Relaxed crystal structures

ZnBe2Se3 (Cc), relaxed in r2SCAN+rVV10:
{"group": "Cc", "cell": {"a": 6.495, "b": 11.285, "c": 6.482, "beta": 109.1}, "sites": [["Be", "4a", 0.002, 0.0833, 0.002], ["Be", "4a", 0.0001, 0.2456, 0.5014], ["Zn", "4a", 1.0021, 0.4139, 1.0036], ["Se", "4a", 0.3972, 0.4184, 0.1353], ["Se", "4a", 0.3671, 0.2621, 0.6333], ["Se", "4a", 0.3626, 0.0952, 0.1101]]}

ZnBe2Se3 (I-4m2), relaxed in r2SCAN+rVV10:
{"group": "I-4m2", "cell": {"a": 3.743, "c": 16.088}, "sites": [["Zn", "2a", 0, 0, 0], ["Be", "4e", 0, 0, 0.3284], ["Se", "4f", 0, 0.5, 0.0945], ["Se", "2d", 0, 0.5, 0.75]]}

CaMg2Se3 (P-3m1), relaxed in r2SCAN+rVV10:
{"group": "P-3m1", "cell": {"a": 3.963, "c": 9.723}, "sites": [["Ca", "1a", 0, 0, 0], ["Mg", "2d", "1/3", "2/3", 0.66], ["Se", "2d", "1/3", "2/3", 0.1841], ["Se", "1b", 0, 0, 0.5]]}

ZnBe2Se3 (P3m1), relaxed in r2SCAN+rVV10:
{"group": "P3m1", "cell": {"a": 3.756, "c": 9.25}, "sites": [["Zn", "1a", 0, 0, 0], ["Se", "1a", 0, 0, 0.2619], ["Be", "1b", "1/3", "2/3", 0.3381], ["Se", "1b", "1/3", "2/3", 0.5789], ["Be", "1c", "2/3", "1/3", 0.6553], ["Se", "1c", "2/3", "1/3", 0.8945]]}

ZnBe2Se3 (Imm2), relaxed in r2SCAN+rVV10:
{"group": "Imm2", "cell": {"a": 3.742, "b": 11.246, "c": 5.334}, "sites": [["Zn", "2a", 0, 0, 0], ["Be", "4d", 0, 0.3306, 0.0022], ["Se", "2b", 0, 0.5, 0.7863], ["Se", "4d", 0, 0.1771, 0.7373]]}

ZnBe2Se3 (R3m), relaxed in r2SCAN+rVV10:
{"group": "R3m", "cell": {"a": 3.748, "c": 27.854}, "sites": [["Zn", "3a", 0, 0, 0], ["Se", "3a", 0, 0, 0.087], ["Be", "3a", 0, 0, 0.7791], ["Se", "3a", 0, 0, 0.859], ["Be", "3a", 0, 0, 0.5513], ["Se", "3a", 0, 0, 0.6311]]}
